Relaxed crystal structures

TaWNi6 (Pmm2), relaxed in r2SCAN:
{"group": "Pmm2", "cell": {"a": 4.212, "b": 5.02, "c": 4.454}, "sites": [["Ta", "1a", 0, 0, 0], ["W", "1d", 0.5, 0.5, 0.3034], ["Ni", "1b", 0, 0.5, 0.987], ["Ni", "1c", 0.5, 0, 0.3304], ["Ni", "2g", 0, 0.2556, 0.4929], ["Ni", "2h", 0.5, 0.2535, 0.8096]]}

TaVS6 (Pm), relaxed in r2SCAN:
{"group": "Pm", "cell": {"a": 4.9, "b": 3.369, "c": 9.104, "beta": 97.59}, "sites": [["Ta", "1a", 0.285, 0, 0.655], ["V", "1b", 0.7097, 0.5, 0.347], ["S", "1b", 0.2343, 0.5, 0.4487], ["S", "1b", 0.5645, 0.5, 0.8142], ["S", "1b", 0.0846, 0.5, 0.8148], ["S", "1a", 0.7568, 0, 0.5395], ["S", "1a", 0.4649, 0, 0.1823], ["S", "1a", 0.872, 0, 0.1812]]}

TaVS6 (P-1), relaxed in r2SCAN:
{"group": "P-1", "cell": {"a": 6.625, "b": 9.456, "c": 10.653, "alpha": 74.21, "beta": 71.89, "gamma": 89.97}, "sites": [["Ta", "2i", 0.0224, 0.3753, 0.1969], ["Ta", "2i", 0.47, 0.6239, 0.7984], ["V", "2i", 0.2158, 0.9681, 0.3356], ["V", "2i", 0.301, 0.0309, 0.6665], ["S", "2i", 0.0356, 0.9226, 0.1784], ["S", "2i", 0.0582, 0.2253, 0.6332], ["S", "2i", 0.0771, 0.8853, 0.5967], ["S", "2i", 0.169, 0.4294, 0.9214], ["S", "2i", 0.1914, 0.4314, 0.357], ["S", "2i", 0.1995, 0.7965, 0.8604], ["S", "2i", 0.3065, 0.2063, 0.1449], ["S", "2i", 0.3067, 0.5848, 0.6349], ["S", "2i", 0.3289, 0.5668, 0.1045], ["S", "2i", 0.4222, 0.1188, 0.4073], ["S", "2i", 0.4439, 0.7684, 0.363], ["S", "2i", 0.4625, 0.0799, 0.8266]]}

TaS3 (P21/m), no spin, relaxed in r2SCAN:
{"group": "P2_1/m", "cell": {"a": 10.139, "b": 3.4, "c": 9.623, "beta": 109.33}, "sites": [["Ta", "2e", 0.3101, 0.75, 0.3676], ["Ta", "2e", 0.1659, 0.25, 0.9488], ["S", "2e", 0.1036, 0.75, 0.1144], ["S", "2e", 0.091, 0.75, 0.7427], ["S", "2e", 0.33, 0.75, 0.9224], ["S", "2e", 0.368, 0.25, 0.2025], ["S", "2e", 0.1394, 0.25, 0.4051], ["S", "2e", 0.4133, 0.25, 0.5653]]}

TaVPt6 (P4/mmm), relaxed in r2SCAN:
{"group": "P4/mmm", "cell": {"a": 3.907, "c": 7.975}, "sites": [["Ta", "1a", 0, 0, 0], ["V", "1d", 0.5, 0.5, 0.5], ["Pt", "1c", 0.5, 0.5, 0], ["Pt", "1b", 0, 0, 0.5], ["Pt", "4i", 0, 0.5, 0.2498]]}

TiTaS6 (P-1), relaxed in r2SCAN:
{"group": "P-1", "cell": {"a": 5.027, "b": 6.78, "c": 9.246, "alpha": 90.01, "beta": 97.48, "gamma": 90.01}, "sites": [["Ti", "2i", 0.2857, 0.1192, 0.6485], ["Ta", "2i", 0.285, 0.6305, 0.6461], ["S", "2i", 0.7624, 0.1238, 0.5511], ["S", "2i", 0.762, 0.6275, 0.5499], ["S", "2i", 0.4697, 0.1253, 0.181], ["S", "2i", 0.4725, 0.6243, 0.1851], ["S", "2i", 0.8741, 0.1256, 0.1792], ["S", "2i", 0.8769, 0.6245, 0.1854]]}

TiTaMn6 (Fm-3m), relaxed in r2SCAN:
{"group": "Fm-3m", "cell": {"a": 7.743}, "sites": [["Ta", "4a", 0, 0, 0], ["Ti", "4b", 0.5, 0.5, 0.5], ["Mn", "24d", 0, 0.25, 0.25]]}

ScTaCo6 (Fm-3m), relaxed in r2SCAN:
{"group": "Fm-3m", "cell": {"a": 7.309}, "sites": [["Ta", "4a", 0, 0, 0], ["Sc", "4b", 0.5, 0.5, 0.5], ["Co", "24d", 0, 0.25, 0.25]]}

TaCo6Zn (Fm-3m), relaxed in r2SCAN:
{"group": "Fm-3m", "cell": {"a": 7.221}, "sites": [["Ta", "4a", 0, 0, 0], ["Zn", "4b", 0.5, 0.5, 0.5], ["Co", "24d", 0, 0.25, 0.25]]}

TaCo6Ni (P4/mmm), relaxed in r2SCAN:
{"group": "P4/mmm", "cell": {"a": 3.605, "c": 7.01}, "sites": [["Ta", "1a", 0, 0, 0], ["Ni", "1c", 0.5, 0.5, 0], ["Co", "1b", 0, 0, 0.5], ["Co", "1d", 0.5, 0.5, 0.5], ["Co", "4i", 0, 0.5, 0.2647]]}
